Relaxed structures from a DFT study of these cases:
- bis(ethylcyclopentadienyl)ruthenium adsorbed on a full inhibitor layer of 3-hexyne (bound by hexyne + H* → C6H11*; 2.5 per nm²) on amorphous HfO2 with 6.7 OH per nm²
- the reaction O-H* + Ru(EtCp)2 → O-Ru(EtCp)* + EtCpH (Ru(EtCp)2 = bis(ethylcyclopentadienyl)ruthenium) at a full inhibitor layer of 3-hexyne (bound by hexyne + H* → C6H11*; 2.5 per nm²) on amorphous HfO2 with 6.7 OH per nm²
- the reaction O-[C6H11]* + Ru(EtCp)2 → O-Ru(EtCp)* + [C6H11]EtCp (Ru(EtCp)2 = bis(ethylcyclopentadienyl)ruthenium) at a full inhibitor layer of 3-hexyne (bound by hexyne + H* → C6H11*; 2.5 per nm²) on amorphous HfO2 with 6.7 OH per nm²
- bis(ethylcyclopentadienyl)ruthenium adsorbed on a full inhibitor layer of 3-hexyne (bound by hexyne + H* → C6H11*; 2.5 per nm²), less one molecule per cell, on amorphous HfO2 with 6.7 OH per nm²
- the reaction O-H* + Ru(EtCp)2 → O-Ru(EtCp)* + EtCpH (Ru(EtCp)2 = bis(ethylcyclopentadienyl)ruthenium) at a full inhibitor layer of 3-hexyne (bound by hexyne + H* → C6H11*; 2.5 per nm²), less one molecule per cell, on amorphous HfO2 with 6.7 OH per nm²
- the reaction O-[C6H11]* + Ru(EtCp)2 → O-Ru(EtCp)* + [C6H11]EtCp (Ru(EtCp)2 = bis(ethylcyclopentadienyl)ruthenium) at a full inhibitor layer of 3-hexyne (bound by hexyne + H* → C6H11*; 2.5 per nm²), less one molecule per cell, on amorphous HfO2 with 6.7 OH per nm²

They can include metastable forms and reference structures, such as a clean host or a free molecule. Learned potentials proposed many of the starting structures, and made any amorphous part.

A slab (C32H62Hf28O63Ru), relaxed in r2SCAN+rVV10 with the first 49 atoms held:
186
Lattice="11.0452 0 0 -0.3012 10.8186 0 0 0 35" pbc="T T F"
H 3.936 6.808 6
O 4.147 7.473 6.655
H 0.503 1.544 7.021
H 2.618 3.776 7.005
O 1.034 0.885 7.479
O 1.971 3.436 7.627
H 6.892 8.544 7.691
O 1.544 9.102 7.869
O 9.528 8.735 8.066
Hf 3.057 7.979 8.209
H 4.377 10.627 8.22
O 2.018 6.307 8.3
O 4.565 9.685 8.311
O 6.901 8.257 8.61
Hf -0.088 9.996 8.559
O 10.165 4.413 8.75
Hf 2.333 1.742 8.914
O 4.261 1.958 8.916
Hf 1.026 4.792 8.981
H 6.879 6.044 8.958
O 9.872 0.572 9.287
O 6.962 5.309 9.578
O 7.571 2.533 9.751
Hf 8.725 8.243 9.782
O 1.72 0.124 9.932
Hf 5.617 9.168 10.042
O 1.548 3.061 10.13
Hf 8.717 4.309 10.109
O 3.958 7.954 10.117
Hf 5.618 2.347 10.356
O 9.403 6.454 10.389
O 10.53 9.066 10.431
O 5.564 0.263 10.567
Hf 8.797 1.012 10.78
O 7.66 9.826 10.836
O 0.983 5.385 10.872
O 5.046 4.194 10.951
O 6.887 7.56 10.973
O 9.74 2.813 11.216
Hf 6.206 5.764 11.69
O 1.466 8.172 11.661
Hf 0.733 10.249 11.7
Hf -0.152 6.857 11.828
Hf 0.517 3.438 11.92
O 7.726 4.499 11.956
O 4.279 2.079 12.061
O 6.846 1.814 12.203
Hf 3.387 7.977 12.179
O 5.192 9.052 12.168
O 9.987 0.178 12.25
O 1.012 1.502 12.356
O 4.176 6.128 12.353
Hf 5.178 0.304 12.633
O 10.291 5.049 12.612
O 2.785 10.18 12.563
Hf 7.392 8.7 12.744
Hf 4.025 3.941 12.811
O 9.419 8.106 12.797
O 2.057 4.031 13.169
O 6.774 6.899 13.477
O 6.719 10.47 13.469
Hf 7.478 3.171 13.573
O 5.793 4.345 13.579
O 0.459 9.913 13.742
Hf 10.796 1.082 13.991
O 0.389 6.879 13.952
O 8.863 1.769 14.244
O -0.057 3.171 14.228
O 2.982 8.087 14.269
O 4.494 0.012 14.524
Hf 10.227 5.167 14.601
Hf 10.147 8.621 14.747
O 3.841 2.785 14.798
O 8.268 4.739 14.822
O 7.948 8.788 14.842
Hf 2.267 10.07 14.766
O 6.502 1.914 14.924
H 5.669 5.022 14.851
Hf 7.9 0.193 15.125
O 1.55 1.244 15.101
Hf 1.863 3.349 15.131
O 3.185 5.205 15.22
Hf 7.426 6.721 15.399
Hf 1.89 6.816 15.439
O 9.616 10.56 15.366
O 9.464 6.86 15.641
O 5.755 5.479 15.772
Hf 4.851 1.443 15.909
O 0.74 5.042 15.858
O 0.975 8.63 15.908
H 9.008 2.875 16.497
O 6.551 0.215 16.705
O 3.119 10.798 16.681
H 7.201 4.386 16.99
Hf 4.221 4.882 16.952
O 6.701 7.672 17.006
O 2.559 3.418 17.245
O 5.126 2.977 17.341
O 2.928 6.542 17.347
H 9.454 8.841 17.269
H 6.132 10.287 17.342
H 2.788 0.277 17.354
H 1.027 1.309 17.412
C 9.254 2.817 17.56
H 10.305 2.547 17.658
H 6.01 3.107 17.738
H 9.624 4.911 17.811
H 8.649 2.014 17.997
C 7.529 4.539 18.011
H 8.647 10.216 18.02
H 4.779 8.978 18.145
C 8.954 4.152 18.24
H 2.719 6.924 18.212
C 6.762 8.312 18.166
C 9.093 9.239 18.214
C 1.483 1.606 18.354
C 2.294 2.682 18.369
H 0.109 7.415 18.425
O 5.389 5.381 18.563
C 5.725 9.012 18.684
H 1.038 4.938 18.843
H 8.486 7.254 18.759
C 8.095 8.27 18.843
H 9.97 9.394 18.844
C 6.656 5.079 18.897
H 6.717 0.89 19.23
H 9.209 4.107 19.3
H 0.802 10.555 19.299
C 0.042 6.864 19.354
H 10.01 1.014 19.5
H 3.262 4.202 19.542
C 1.129 0.799 19.573
C 0.554 5.552 19.586
H 5.023 2.569 19.698
C 2.93 3.164 19.651
H 2.845 9.206 19.709
H 4.254 6.893 19.844
H 7.968 8.485 19.905
C 6.964 0.199 20.039
H 3.912 1.242 19.974
C 5.778 9.768 19.992
H 7.722 10.775 19.953
C 10.828 1.172 20.201
C 4.085 2.3 20.174
H 4.765 10.076 20.245
H 1.905 0.888 20.335
C 7.05 5.37 20.327
H 8.031 5.852 20.331
H 2.146 3.199 20.411
H 10.811 2.227 20.487
C 3.636 7.317 20.624
C 10.464 7.305 20.562
C 2.916 8.551 20.566
H 6.338 6.09 20.735
H 9.996 8.262 20.73
H 7.845 3.405 20.821
H 6.074 9.095 20.809
C 0.23 5.184 20.929
H 6.823 0.729 20.986
Ru 1.504 6.968 20.951
H 10.632 0.569 21.092
C 7.125 4.125 21.216
H 4.198 2.422 21.253
H 6.163 3.621 21.285
H 0.461 4.243 21.404
H 4.392 4.907 21.53
C 10.565 6.267 21.541
C 2.309 8.767 21.841
C 3.461 6.751 21.927
H 1.695 9.612 22.118
H 7.436 4.391 22.229
C 4.124 5.5 22.407
C 2.64 7.655 22.677
H 8.853 6.193 22.778
H 2.373 4.329 22.885
H 5.074 5.768 22.888
C 9.937 6.31 22.9
H 10.084 7.308 23.324
C 3.298 4.654 23.365
H 10.251 4.245 23.488
H 3.856 3.77 23.68
H 2.322 7.524 23.702
C 10.453 5.251 23.863
H 0.485 5.347 24.002
H 3.029 5.212 24.265
H 9.971 5.343 24.837

A slab (C25H52Hf28O63Ru), relaxed in r2SCAN+rVV10 with the first 49 atoms held:
169
Lattice="11.0452 0 0 -0.3012 10.8186 0 0 0 35" pbc="T T F"
H 3.936 6.808 6
O 4.147 7.473 6.655
H 0.503 1.544 7.021
H 2.618 3.776 7.005
O 1.034 0.885 7.479
O 1.971 3.436 7.627
H 6.892 8.544 7.691
O 1.544 9.102 7.869
O 9.528 8.735 8.066
Hf 3.057 7.979 8.209
H 4.377 10.627 8.22
O 2.018 6.307 8.3
O 4.565 9.685 8.311
O 6.901 8.257 8.61
Hf -0.088 9.996 8.559
O 10.165 4.413 8.75
Hf 2.333 1.742 8.914
O 4.261 1.958 8.916
Hf 1.026 4.792 8.981
H 6.879 6.044 8.958
O 9.872 0.572 9.287
O 6.962 5.309 9.578
O 7.571 2.533 9.751
Hf 8.725 8.243 9.782
O 1.72 0.124 9.932
Hf 5.617 9.168 10.042
O 1.548 3.061 10.13
Hf 8.717 4.309 10.109
O 3.958 7.954 10.117
Hf 5.618 2.347 10.356
O 9.403 6.454 10.389
O 10.53 9.066 10.431
O 5.564 0.263 10.567
Hf 8.797 1.012 10.78
O 7.66 9.826 10.836
O 0.983 5.385 10.872
O 5.046 4.194 10.951
O 6.887 7.56 10.973
O 9.74 2.813 11.216
Hf 6.206 5.764 11.69
O 1.466 8.172 11.661
Hf 0.733 10.249 11.7
Hf -0.152 6.857 11.828
Hf 0.517 3.438 11.92
O 7.726 4.499 11.956
O 4.279 2.079 12.061
O 6.846 1.814 12.203
Hf 3.387 7.977 12.179
O 5.192 9.052 12.168
O 9.96 0.169 12.265
O 0.984 1.486 12.339
O 4.185 6.124 12.35
Hf 5.166 0.302 12.636
O 10.298 5.043 12.61
O 2.789 10.191 12.557
Hf 7.39 8.698 12.745
Hf 4.04 3.962 12.825
O 9.406 8.105 12.798
O 2.071 3.947 13.127
O 6.768 6.885 13.475
O 6.72 10.468 13.471
Hf 7.507 3.15 13.577
O 5.819 4.312 13.599
O 0.454 9.911 13.734
O 0.384 6.894 13.933
Hf 10.789 1.064 13.985
O -0.061 3.166 14.23
O 3.015 8.114 14.248
O 8.873 1.752 14.28
O 4.498 0.031 14.54
Hf 10.266 5.188 14.599
Hf 10.168 8.604 14.749
O 8.298 4.744 14.81
Hf 2.267 10.087 14.761
O 3.879 2.799 14.895
H 5.795 4.892 14.873
O 7.93 8.764 14.861
O 1.572 1.235 15.041
O 6.539 1.902 14.978
O 3.205 5.161 15.011
Hf 7.904 0.161 15.133
Hf 1.857 3.337 15.095
Hf 7.447 6.68 15.37
O 9.622 10.535 15.394
Hf 1.986 6.831 15.452
O 9.476 6.855 15.647
O 0.798 5.065 15.828
O 5.862 5.359 15.81
O 0.992 8.636 15.881
Hf 4.879 1.435 15.956
O 3.386 0.017 16.699
O 6.558 0.121 16.722
Hf 4.168 4.845 16.776
H 0.695 1.593 17.126
O 3.196 6.618 17.084
O 6.731 7.528 17.068
O 2.488 3.463 17.199
H 2.716 0.332 17.327
H 6.086 10.153 17.275
O 5.07 2.938 17.429
H 9.343 3.769 17.424
H 7.067 4.499 17.619
H 9.351 8.355 17.602
H 9.685 5.422 17.942
H 4.645 8.837 17.901
H 5.837 3.083 18.006
C 1.125 1.759 18.11
C 6.597 8.091 18.242
C 2.068 2.707 18.257
C 9.563 4.395 18.296
H 0.801 7.833 18.329
H 8.7 9.857 18.274
C 8.99 8.831 18.514
C 5.449 8.733 18.639
H 10.519 4.057 18.696
C 7.12 4.645 18.695
O 4.922 5.508 18.651
H 9.543 1.355 18.846
H 0.245 10.666 18.812
H 6.373 0.678 19.132
Ru 3.37 7.066 19.128
C 7.829 8.031 19.108
C 0.591 0.874 19.197
H 8.127 6.983 19.177
C 1.347 7.58 19.229
H 9.823 8.871 19.218
C 8.434 4.291 19.32
C 6.065 5.212 19.316
H 1.142 5.346 19.371
H 4.651 2.067 19.648
C 2.69 3.004 19.601
H 3.191 3.974 19.558
C 10.244 1.272 19.681
H 8.407 3.271 19.721
H 3.326 0.932 19.842
C 1.56 6.261 19.762
H 2.153 9.561 19.856
C 5.376 9.573 19.896
H 7.332 10.552 19.907
C 2.094 8.494 20.025
H 4.343 9.899 20.011
C 6.275 10.813 19.957
H 1.262 0.851 20.057
C 3.671 1.935 20.098
H 7.602 8.375 20.117
H 10.275 2.24 20.184
H 8.652 4.935 20.18
H 1.876 3.107 20.326
H 9.847 0.536 20.384
C 6.059 5.58 20.767
H 5.584 8.951 20.774
H 6.41 0.536 20.892
C 2.431 6.402 20.904
H 5.37 6.423 20.871
H 7.054 5.925 21.062
C 2.739 7.783 21.105
H 3.789 1.98 21.183
H 4.612 4.118 21.451
H 2.783 5.586 21.521
H 6.282 3.571 21.566
C 5.627 4.437 21.684
H 3.735 9.398 22.074
C 3.29 8.435 22.338
H 5.222 7.484 22.638
H 5.655 4.746 22.731
H 2.425 8.679 22.97
C 4.274 7.616 23.16
H 3.878 6.624 23.387
H 4.483 8.112 24.109

A slab (C18H44Hf28O63), relaxed in r2SCAN+rVV10 with the first 49 atoms held:
153
Lattice="11.0452 0 0 -0.3012 10.8186 0 0 0 30" pbc="T T F"
H 3.936 6.808 6
O 4.147 7.473 6.655
H 0.503 1.544 7.021
H 2.618 3.776 7.005
O 1.034 0.885 7.479
O 1.971 3.436 7.627
H 6.892 8.544 7.691
O 1.544 9.102 7.87
O 9.528 8.735 8.066
Hf 3.057 7.979 8.209
H 4.377 10.627 8.22
O 2.018 6.307 8.3
O 4.565 9.685 8.312
O 6.901 8.257 8.61
Hf -0.088 9.996 8.559
O 10.165 4.413 8.75
Hf 2.333 1.742 8.914
O 4.261 1.958 8.916
Hf 1.026 4.792 8.981
H 6.879 6.044 8.958
O 9.872 0.572 9.287
O 6.962 5.309 9.578
O 7.571 2.533 9.751
Hf 8.725 8.243 9.782
O 1.72 0.124 9.932
Hf 5.617 9.168 10.042
O 1.548 3.061 10.13
Hf 8.717 4.309 10.109
O 3.958 7.954 10.117
Hf 5.618 2.347 10.356
O 9.403 6.454 10.389
O 10.53 9.066 10.431
O 5.564 0.263 10.567
Hf 8.797 1.012 10.78
O 7.66 9.826 10.836
O 0.983 5.385 10.872
O 5.046 4.194 10.951
O 6.887 7.56 10.973
O 9.74 2.813 11.216
Hf 6.206 5.764 11.69
O 1.466 8.172 11.661
Hf 0.733 10.249 11.7
Hf -0.152 6.857 11.828
Hf 0.517 3.438 11.92
O 7.726 4.499 11.956
O 4.279 2.079 12.061
O 6.846 1.814 12.203
Hf 3.387 7.977 12.179
O 5.192 9.052 12.168
O 9.962 0.172 12.262
O 0.988 1.486 12.333
O 4.177 6.12 12.35
Hf 5.174 0.304 12.638
O 10.287 5.042 12.592
O 2.79 10.184 12.558
Hf 4.044 3.965 12.808
O 9.402 8.105 12.801
Hf 7.381 8.69 12.755
O 2.082 3.964 13.143
O 6.759 6.883 13.474
O 6.711 10.463 13.485
Hf 7.483 3.146 13.59
O 5.805 4.316 13.603
O 0.447 9.908 13.73
O 0.393 6.878 13.914
Hf 10.785 1.064 13.979
O -0.062 3.157 14.199
O 8.863 1.75 14.279
O 2.995 8.107 14.251
O 4.474 0.08 14.532
Hf 10.237 5.158 14.577
Hf 10.147 8.614 14.749
O 8.287 4.708 14.838
Hf 2.264 10.093 14.751
H 5.745 4.927 14.931
O 7.915 8.759 14.879
O 1.581 1.233 15.025
O 6.521 1.894 14.981
O 3.892 2.858 15
Hf 7.898 0.167 15.147
Hf 1.852 3.348 15.113
O 3.168 5.216 15.109
Hf 7.46 6.652 15.389
Hf 1.895 6.827 15.396
O 9.616 10.536 15.393
O 9.49 6.84 15.595
O 0.743 5.046 15.817
O 5.831 5.369 15.857
O 0.966 8.639 15.878
Hf 4.886 1.42 15.998
O 3.121 10.766 16.686
O 6.572 0.141 16.754
Hf 4.163 4.764 16.853
H 1.093 1.28 17.109
O 2.425 3.458 17.191
O 2.981 6.564 17.191
O 7.034 7.364 17.195
H 2.829 0.118 17.428
H 6.206 10.181 17.355
O 5.035 2.896 17.505
H 9.15 8.919 17.518
H 3.085 7.024 18.027
C 1.163 1.688 18.114
H 7.158 4.608 18.128
H 5.696 3.037 18.209
C 7.233 8.257 18.161
C 1.843 2.836 18.27
H 9.33 6.5 18.259
H 0.74 9.762 18.32
C 8.679 8.563 18.444
H 5.202 8.445 18.544
H 9.08 2.912 18.565
H 1.201 5.421 18.691
O 4.79 5.43 18.665
C 6.19 8.813 18.818
H 10.477 0.761 18.92
C 9.437 7.337 18.951
H 10.502 7.555 19.049
H 5.11 0.39 19.149
C 0.493 0.871 19.173
C 6.907 4.537 19.187
H 8.761 9.377 19.166
C 0.801 10.289 19.278
H 7.856 1.96 19.411
C 8.612 2.741 19.539
C 2.012 3.596 19.544
H 3.056 3.917 19.603
C 1.095 4.821 19.596
C 5.693 4.998 19.558
H 1.854 10.346 19.571
H 0.05 4.515 19.668
H 7.127 10.464 19.824
H 9.054 7.026 19.925
C 6.266 9.801 19.949
H 0.279 9.684 20.024
H 0.526 1.367 20.145
C 7.988 4.024 20.081
C 4.998 10.643 20.066
H 9.382 2.361 20.213
H 8.782 4.774 20.187
H 4.129 10.006 20.243
H 1.828 2.946 20.4
H 1.33 5.45 20.458
H 4.818 7.256 20.828
H 5.367 0.537 20.891
H 6.425 9.282 20.904
H 4.183 4.835 21.045
C 5.233 5.134 20.984
H 7.609 3.846 21.09
C 5.375 6.576 21.474
H 6.422 6.886 21.452
H 5.798 4.466 21.635
H 5.001 6.683 22.494

A slab (C18H44Hf28O63), relaxed in r2SCAN+rVV10 with the first 49 atoms held:
153
Lattice="11.0452 0 0 -0.3012 10.8186 0 0 0 30" pbc="T T F"
H 3.936 6.808 6
O 4.147 7.473 6.655
H 0.503 1.544 7.021
H 2.618 3.776 7.005
O 1.034 0.885 7.479
O 1.971 3.436 7.627
H 6.892 8.544 7.691
O 1.544 9.102 7.87
O 9.528 8.735 8.066
Hf 3.057 7.979 8.209
H 4.377 10.627 8.22
O 2.018 6.307 8.3
O 4.565 9.685 8.312
O 6.901 8.257 8.61
Hf -0.088 9.996 8.559
O 10.165 4.413 8.75
Hf 2.333 1.742 8.914
O 4.261 1.958 8.916
Hf 1.026 4.792 8.981
H 6.879 6.044 8.958
O 9.872 0.572 9.287
O 6.962 5.309 9.578
O 7.571 2.533 9.751
Hf 8.725 8.243 9.782
O 1.72 0.124 9.932
Hf 5.617 9.168 10.042
O 1.548 3.061 10.13
Hf 8.717 4.309 10.109
O 3.958 7.954 10.117
Hf 5.618 2.347 10.356
O 9.403 6.454 10.389
O 10.53 9.066 10.431
O 5.564 0.263 10.567
Hf 8.797 1.012 10.78
O 7.66 9.826 10.836
O 0.983 5.385 10.872
O 5.046 4.194 10.951
O 6.887 7.56 10.973
O 9.74 2.813 11.216
Hf 6.206 5.764 11.69
O 1.466 8.172 11.661
Hf 0.733 10.249 11.7
Hf -0.152 6.857 11.828
Hf 0.517 3.438 11.92
O 7.726 4.499 11.956
O 4.279 2.079 12.061
O 6.846 1.814 12.203
Hf 3.387 7.977 12.179
O 5.192 9.052 12.168
O 9.96 0.184 12.268
O 0.996 1.496 12.348
O 4.183 6.13 12.358
Hf 5.177 0.307 12.637
O 10.275 5.042 12.591
O 2.775 10.184 12.565
Hf 7.384 8.696 12.745
Hf 4.039 3.939 12.822
O 9.406 8.107 12.795
O 2.064 4.07 13.165
O 6.776 6.884 13.483
O 6.722 10.476 13.464
Hf 7.456 3.177 13.589
O 5.789 4.35 13.626
O 0.433 9.902 13.728
O 0.389 6.872 13.917
Hf 10.776 1.069 13.994
O -0.056 3.157 14.196
O 2.995 8.07 14.25
O 8.85 1.777 14.314
O 4.198 10.785 14.538
Hf 10.23 5.158 14.574
O 3.821 2.732 14.727
Hf 10.141 8.614 14.744
Hf 2.245 10.067 14.746
O 7.912 8.774 14.847
O 6.473 1.904 14.924
O 8.27 4.727 14.861
O 1.552 1.206 15.049
Hf 7.876 0.186 15.134
Hf 1.866 3.327 15.104
H 5.631 5.061 15.066
O 3.211 5.15 15.316
Hf 7.458 6.702 15.393
Hf 1.9 6.796 15.398
O 9.596 10.534 15.398
O 9.489 6.849 15.601
O 0.743 5.039 15.811
Hf 4.807 1.441 15.884
O 0.976 8.617 15.867
O 5.78 5.503 15.961
O 3.341 0.013 16.678
O 6.516 0.213 16.715
H 0.08 2.79 17.008
Hf 4.137 4.879 17.111
O 2.523 3.388 17.179
O 7.146 7.589 17.167
H 6.019 10.207 17.219
H 2.626 0.27 17.272
O 5.106 2.959 17.349
O 2.924 6.665 17.257
H 7.859 3.455 17.43
H 6.022 3.049 17.641
H 4.72 8.221 17.584
H 0.302 10.281 17.685
C 0.565 2.288 17.845
H 9.843 1.142 17.975
C 1.845 2.61 18.093
H 2.788 7.086 18.11
C 6.724 8.441 18.097
H 8.55 9.487 18.168
H 6.016 6.17 18.278
C 5.409 8.696 18.277
H 8.254 5.687 18.37
C 10.769 1.253 18.548
C 8.07 3.565 18.502
H 9.138 3.382 18.626
C 0.07 10.694 18.67
C 6.254 5.334 18.925
H 2.737 9.027 18.914
C 7.816 9.105 18.889
C 7.712 4.97 18.989
H 7.54 2.781 19.056
H 4.665 10.566 19.066
H 2.9 1.099 19.198
H 3.606 2.683 19.222
O 3.966 5.128 19.169
H 10.444 9.993 19.166
C 2.656 2.165 19.278
H 0.984 10.721 19.264
H 9.098 7.415 19.358
C 4.793 9.518 19.373
H 7.407 9.973 19.41
H 10.452 1.601 19.538
C 5.201 4.818 19.602
C 3.424 8.964 19.764
C 8.517 8.175 19.879
H 8.109 5.109 19.998
H 3.504 7.918 20.078
H 5.444 9.533 20.252
H 5.277 2.834 20.395
H 7.788 7.669 20.516
H 9.198 8.736 20.522
C 2.005 2.44 20.629
H 2.98 9.529 20.587
H 1.785 3.505 20.731
H 1.077 1.886 20.762
C 5.251 3.865 20.769
H 4.287 3.969 21.272
H 2.678 2.15 21.438
H 7.341 3.73 21.394
C 6.379 4.073 21.773
H 6.477 5.127 22.04
H 6.173 3.512 22.686

A slab (C32H62Hf28O63Ru), relaxed in r2SCAN+rVV10 with the first 49 atoms held:
186
Lattice="11.0452 0 0 -0.3012 10.8186 0 0 0 35" pbc="T T F"
H 3.936 6.808 6
O 4.147 7.473 6.655
H 0.503 1.544 7.021
H 2.618 3.776 7.005
O 1.034 0.885 7.479
O 1.971 3.436 7.627
H 6.892 8.544 7.691
O 1.544 9.102 7.869
O 9.528 8.735 8.066
Hf 3.057 7.979 8.209
H 4.377 10.627 8.22
O 2.018 6.307 8.3
O 4.565 9.685 8.311
O 6.901 8.257 8.61
Hf -0.088 9.996 8.559
O 10.165 4.413 8.75
Hf 2.333 1.742 8.914
O 4.261 1.958 8.916
Hf 1.026 4.792 8.981
H 6.879 6.044 8.958
O 9.872 0.572 9.287
O 6.962 5.309 9.578
O 7.571 2.533 9.751
Hf 8.725 8.243 9.782
O 1.72 0.124 9.932
Hf 5.617 9.168 10.042
O 1.548 3.061 10.13
Hf 8.717 4.309 10.109
O 3.958 7.954 10.117
Hf 5.618 2.347 10.356
O 9.403 6.454 10.389
O 10.53 9.066 10.431
O 5.564 0.263 10.567
Hf 8.797 1.012 10.78
O 7.66 9.826 10.836
O 0.983 5.385 10.872
O 5.046 4.194 10.951
O 6.887 7.56 10.973
O 9.74 2.813 11.216
Hf 6.206 5.764 11.69
O 1.466 8.172 11.661
Hf 0.733 10.249 11.7
Hf -0.152 6.857 11.828
Hf 0.517 3.438 11.92
O 7.726 4.499 11.956
O 4.279 2.079 12.061
O 6.846 1.814 12.203
Hf 3.387 7.977 12.179
O 5.192 9.052 12.168
O 9.971 0.184 12.264
O 0.997 1.499 12.359
O 4.179 6.125 12.363
Hf 5.174 0.306 12.641
O 10.286 5.038 12.597
O 2.779 10.198 12.563
Hf 4.04 3.941 12.834
O 9.403 8.107 12.807
Hf 7.381 8.686 12.752
O 2.062 4.03 13.165
O 6.762 6.879 13.478
O 6.729 10.467 13.459
Hf 7.473 3.165 13.575
O 5.799 4.325 13.633
O 0.441 9.91 13.732
O 0.397 6.87 13.909
Hf 10.789 1.074 14
O -0.049 3.166 14.242
O 2.998 8.101 14.227
O 8.863 1.769 14.292
O 4.203 10.802 14.545
Hf 10.251 5.163 14.585
O 3.838 2.736 14.78
O 8.288 4.739 14.82
Hf 10.149 8.614 14.751
Hf 2.255 10.089 14.751
O 6.496 1.884 14.923
O 7.897 8.756 14.886
Hf 7.883 0.178 15.127
O 1.552 1.216 15.082
Hf 1.876 3.35 15.133
H 5.701 4.939 15.092
O 3.171 5.139 15.248
Hf 7.46 6.661 15.385
Hf 1.935 6.814 15.363
O 9.6 10.531 15.399
O 9.493 6.848 15.605
Hf 4.843 1.45 15.913
O 0.742 5.065 15.865
O 0.972 8.619 15.867
O 5.84 5.418 15.973
O 3.355 0.02 16.694
O 6.532 0.159 16.709
H 7.508 3.504 16.824
H 9.098 2.794 16.985
Hf 4.161 4.895 17.088
O 3.153 6.834 17.061
H 2.621 0.319 17.244
O 2.533 3.416 17.233
O 7.082 7.361 17.232
H 6.104 10.159 17.238
H 0.144 2.764 17.281
O 5.133 2.957 17.371
C 8.198 3.069 17.543
H 0.003 10.33 17.662
H 7.756 2.147 17.933
H 3.177 7.294 17.903
H 8.781 9.456 17.906
H 5.818 2.991 18.047
H 9.664 7.183 17.959
C 0.686 2.292 18.099
H 4.954 8.39 18.103
C 1.982 2.625 18.217
H 9.05 4.913 18.215
H 1.235 5.448 18.243
C 7.025 8.301 18.162
H 9.928 1.29 18.579
C 5.839 8.799 18.585
C 8.531 4.058 18.66
C 8.364 8.774 18.661
C 0.158 10.666 18.69
C 10.974 1.267 18.894
H 3.61 1.411 18.868
C 9.358 7.64 18.9
H 1.229 10.604 18.899
O 4.243 5.294 18.952
H 1.794 8.007 19.001
H 6.948 5.544 19.12
H 5.96 0.03 19.257
C 2.959 2.192 19.283
H 9.251 3.594 19.342
C 1.266 5.841 19.251
H 3.619 3.047 19.449
C 7.349 4.586 19.44
H 10.253 8.009 19.396
H 10.705 9.964 19.36
H 8.93 6.859 19.53
C 1.615 7.158 19.645
H 8.232 9.378 19.564
H 3.45 9.819 19.599
C 5.611 9.824 19.659
H 10.963 1.511 19.962
H 7.657 2.048 20.13
C 4.25 9.631 20.321
H 0.657 4.05 20.426
C 0.988 5.077 20.425
H 6.4 9.776 20.415
C 6.814 3.992 20.515
Ru 3.046 5.738 20.511
H 7.064 7.382 20.549
H 1.838 0.817 20.591
C 2.432 1.726 20.636
H 4.138 8.604 20.678
C 7.307 2.638 20.981
H 1.844 2.5 21.13
C 1.548 7.202 21.083
H 4.108 10.313 21.162
H 3.283 1.505 21.282
H 6.467 2.08 21.414
C 5.869 4.652 21.499
H 9.302 3.242 21.587
C 4.382 4.328 21.647
C 1.086 5.94 21.56
H 7.989 6.365 21.614
C 7.094 6.996 21.576
H 4.064 3.301 21.744
H 1.748 8.074 21.689
C 5.902 6.138 21.777
C 8.434 2.734 22.014
H 8.751 1.743 22.347
H 8.116 8.742 22.341
C 3.818 5.363 22.436
C 4.734 6.491 22.385
H 6.26 4.268 22.467
H 6.363 8.833 22.489
C 7.218 8.158 22.555
H 4.524 7.459 22.822
H 8.124 3.298 22.898
H 10.627 5.374 22.91
C 0.657 5.587 22.949
H 3.079 5.235 23.213
H 1.122 4.644 23.257
H 7.281 7.799 23.585
H 0.353 7.583 23.73
C 0.91 6.678 23.981
H 1.967 6.947 24.036
H 0.592 6.355 24.973
